Computed properties of LiNbSeO6 (R3)

LiNbSeO6 was derived from LiNbTeO6 (R3; itself a constructed crystal) by replacing Te by Se.

Method
The geometry is from r2SCAN (VASP, 520 eV cutoff) under symmetry constraints. Single-point runs followed with the hybrid HSE06 (VASP).

Computing times, on virtual CPUs of a shared Intel Xeon server
Method | k-points | One run
r2SCAN (VASP) | 6×6×6 | not given
GLLB-SC (GPAW) | 6×6×6 | 1.8 min on 2 CPUs
TASK (VASP) | 6×6×6 | not given
DD-RSH-CAM (VASP) | 4×4×4 | not given
HSE06 (VASP) | 4×4×4 | not given
PBEsol+DMFT (w2dynamics) | 8×8×8 | not given
One run is the wall time to compute the 9-atom cell from scratch, at fixed geometry with those k-points, plus any analysis of its bands, orbitals and charges, which differs between methods. One run of DD-RSH-CAM (VASP) leaves out the run for its permittivity. DMFT's k-points and times are for primitive cells, which can have fewer atoms, and one run covers its bands and all the iterations of its loop.

For the thermal conductivity, force constants were fitted to randomly displaced supercells, with k-meshes of their own, for the phonons' Boltzmann equation with three-phonon, four-phonon and isotope scattering. The crystal is perfect, ordered and at its 0 K volume, and conduction and scattering by electrons are left out. With r2SCAN or PBEsol, half of about 90 measured crystals came within a fifth and nine in ten within a factor of 2, not counting the softest and most anharmonic, for which no value is given. Heat that tunnels between modes is added, by Wigner's formula. Where no program gave Born charges under r2SCAN, PBEsol's were used, which in eleven tests changed a value by up to 4%. A learned potential lacks long-range dipole forces, and is typically 10 to 25% from DFT.

Structure
data_LiNbSeO6
_symmetry_space_group_name_H-M 'R3'
_symmetry_Int_Tables_number 146
_cell_length_a 5.008
_cell_length_b 5.008
_cell_length_c 12.891
_cell_angle_alpha 90
_cell_angle_beta 90
_cell_angle_gamma 120
loop_
_atom_site_label
_atom_site_fract_x
_atom_site_fract_y
_atom_site_fract_z
Li1 0 0 0.9986
O1 0.3579 0.0805 0.1953
O2 0.6265 0.0204 0.0338
Nb1 0 0 0.274
Se1 0 0 0.7754

Stability
At 0 K, PBEsol in the program VASP finds no imaginary vibration at the zone centre.

Properties
Method | Band gap (eV) | Formation energy (eV/atom) | Volume per atom (Å³) | Mean lattice thermal conductivity at 300 K (W/(m K))
r2SCAN | 2.10 | −1.746 | 10.37 | 9.16
HSE06 | 3.19 | n/a | n/a | n/a

In r2SCAN the gap is indirect; the valence edge is mainly O p; the conduction edge is mainly O p and Nb d. The machine-learned potential PET-OMat-S disagrees on the mean lattice thermal conductivity at 300 K, giving 6.72 W/(m K). Dynamical mean-field theory (PBEsol+DMFT in w2dynamics; U = 3.1 eV and J = 0.48 eV on Nb d; a static U of 8 eV on O p and 3 eV on Se p) describes the paramagnet at 600 K. Such results depend on U and J, and a gap is typically 0.6 eV off. The paramagnet is an insulator, whose states are 2% Nb d just below the gap and 43% just above. It has a gap of about 3.3 eV and no large unscreened d moment.